Relaxed surfaces of Cu2Te3 (C2/m)

Miller indices refer to the conventional cell with roughly a = 7.5 Å, b = 4.0 Å, c = 16.2 Å, beta = 97.5°. A slab's termination, or an adsorbate's site, needn't be the most stable one. Unless it was free, the lattice is the bulk crystal's, which may come from another functional.

A (001) slab (4 Cu and 6 Te atoms), relaxed in r2SCAN+rVV10 with the first 3 atoms held:
10
Lattice="3.924 0 0 -1.962 3.6605 0 0 0 27.7636" pbc="T T F"
Te 0 2.134 12.098
Cu 0 0.039 13.592
Te 1.962 1.486 14.856
Te 0 2.248 7.204
Cu 1.962 3.643 8.369
Te 1.962 1.586 9.9
Te 0 2.149 17.236
Cu 1.962 3.633 18.48
Cu 1.962 1.517 19.519
Te 0 2.919 20.544

A (113) slab (16 Cu and 24 Te atoms), relaxed in r2SCAN+rVV10 with the first 10 atoms held:
40
Lattice="4.1532 0 0 -0.4362 19.5942 0 0 0 25.5399" pbc="T T F"
Te -0.104 13.05 12.471
Cu 1.837 11.49 12.637
Cu 3.682 17.488 12.657
Te 1.836 19.279 12.717
Te 3.735 2.321 12.823
Te -0.063 5.749 12.765
Te 1.481 15.851 12.775
Cu 1.888 4.112 12.883
Cu 3.734 10.11 12.903
Te 1.522 8.55 13.069
Te 3.464 12.341 6.406
Te 3.562 9.438 6.971
Te 3.595 6.326 7.517
Cu 1.499 7.931 7.47
Cu 1.378 12.858 7.7
Cu 3.44 13.31 8.95
Te 1.394 14.75 9.521
Te 0.031 1.784 9.869
Te 3.272 17.991 10.028
Te 1.42 4.33 10.137
Cu 1.292 19.531 10.138
Cu 3.765 6.175 10.158
Te 1.811 7.87 10.213
Cu 1.247 12.228 10.201
Te 3.218 10.629 10.295
Te 2.353 10.972 15.245
Cu 0.171 9.372 15.339
Te 3.76 13.73 15.327
Cu 0.126 2.069 15.402
Cu 1.806 15.426 15.382
Te -0.002 17.27 15.402
Te 2.298 3.61 15.512
Te 1.823 0.222 15.67
Te 0.023 6.85 16.019
Cu 2.131 8.29 16.59
Cu 0.04 8.742 17.84
Te 1.976 15.275 18.023
Cu -0.081 13.669 18.07
Te 2.008 12.162 18.569
Te 2.107 9.259 19.134

A (20-1) slab (12 Cu and 18 Te atoms), relaxed in r2SCAN+rVV10 with the first 12 atoms held:
30
Lattice="3.924 0 0 1.962 16.0389 0 0 0 25.619" pbc="T T F"
Cu 1.962 13.449 10.773
Cu 3.924 2.59 11.203
Cu 3.924 7.463 11.691
Te 3.924 12.049 12.089
Te 1.962 0.95 12.615
Te 1.962 9.529 12.591
Te 1.962 6.152 13.028
Te 1.962 14.731 13.004
Te 3.924 3.632 13.53
Cu 3.924 8.218 13.928
Cu 3.924 13.091 14.416
Cu 1.962 2.232 14.846
Te 1.962 13.117 8.162
Te 3.924 9.623 8.445
Te 3.924 1.765 8.814
Te 3.924 15.718 8.965
Te 3.924 6.791 9.289
Cu 1.962 10.811 9.54
Cu 3.924 12.294 9.552
Te 1.962 4.046 9.992
Cu 1.962 8.403 10.21
Cu 1.962 7.278 15.409
Te 1.962 11.635 15.627
Cu 3.924 3.387 16.067
Cu 1.962 4.87 16.079
Te 3.924 8.89 16.33
Te 1.962 16.002 16.654
Te 3.924 13.916 16.805
Te 3.924 6.058 17.174
Te 1.962 2.564 17.457

A (111) slab (16 Cu and 24 Te atoms), relaxed in r2SCAN+rVV10 with the first 14 atoms held:
40
Lattice="4.1532 0 0 0.0094 16.57 0 0 0 27.4924" pbc="T T F"
Te 1.881 0.793 11.682
Cu 2.282 8.425 11.721
Cu 0.027 7.217 12.44
Te 0.428 14.849 12.479
Cu 2.274 13.144 13.031
Te 1.967 5.807 13.127
Te 0.072 11.645 13.699
Te 0.383 3.069 13.793
Te 2.641 8.907 14.365
Cu 2.334 1.57 14.461
Te 0.036 16.435 15.014
Cu 0.428 7.496 15.052
Cu 2.326 6.289 15.772
Te 2.727 13.92 15.81
Te 0.261 5.139 6.959
Te 2.199 10.924 7.763
Cu 2.253 3.922 7.957
Te 3.879 2.006 8.441
Cu 0.118 9.681 8.532
Cu 2.204 8.458 8.859
Te 0.127 6.991 9.067
Te 2.547 16.108 9.091
Cu 4.04 14.237 9.956
Te 1.901 12.701 10.088
Te 2.378 4.167 10.61
Cu 0.214 2.622 11.025
Te 0.226 9.726 11.18
Te 0.23 4.988 16.312
Cu 0.241 12.091 16.468
Te 2.23 10.547 16.883
Te 2.707 2.013 17.404
Cu 0.568 0.477 17.536
Te 0.328 7.723 18.425
Te 2.07 15.176 18.402
Cu 2.404 6.256 18.634
Cu 0.337 5.033 18.961
Te 0.729 12.707 19.051
Cu 2.355 10.792 19.536
Te 2.409 3.79 19.729
Te 0.194 9.575 20.533

A (112) slab (16 Cu and 24 Te atoms), relaxed in r2SCAN+rVV10 with the first 14 atoms held:
40
Lattice="4.1532 0 0 1.8632 17.8126 0 0 0 26.3448" pbc="T T F"
Te 4.495 9.546 10.971
Cu 2.282 8.032 11.382
Cu 4.18 6.711 11.863
Te 1.967 5.197 12.274
Te 0.383 2.383 12.417
Cu 2.334 0.785 12.793
Te 1.89 16.82 13.016
Te 4.581 14.2 13.329
Cu 2.274 12.422 13.552
Te 4.226 10.825 13.928
Te 2.641 8.011 14.071
Cu 4.582 6.497 14.481
Cu 2.326 5.176 14.963
Te 4.267 3.662 15.373
Te 4.118 16.945 7.157
Te 1.529 10.514 7.377
Te 4.175 13.843 7.617
Cu 2.062 15.443 7.598
Cu 3.601 9.532 8.405
Cu 1.507 8.306 8.846
Te 3.523 6.811 9.146
Te 2.251 3.799 9.227
Cu 4.246 2.314 9.749
Te 2.039 0.602 9.771
Cu 4.206 13.929 10.312
Te 2.32 15.679 10.376
Te 1.983 12.356 10.859
Te 2.625 0.852 15.485
Te 4.152 15.341 15.969
Cu 2.265 17.091 16.033
Cu 4.516 10.894 16.596
Te 2.569 12.606 16.574
Te 2.357 9.409 17.118
Te 1.086 6.396 17.199
Cu 3.102 4.901 17.498
Cu 1.007 3.675 17.939
Cu 4.409 15.577 18.746
Te 2.297 17.177 18.727
Te 3.079 2.694 18.968
Te 2.354 14.075 19.188
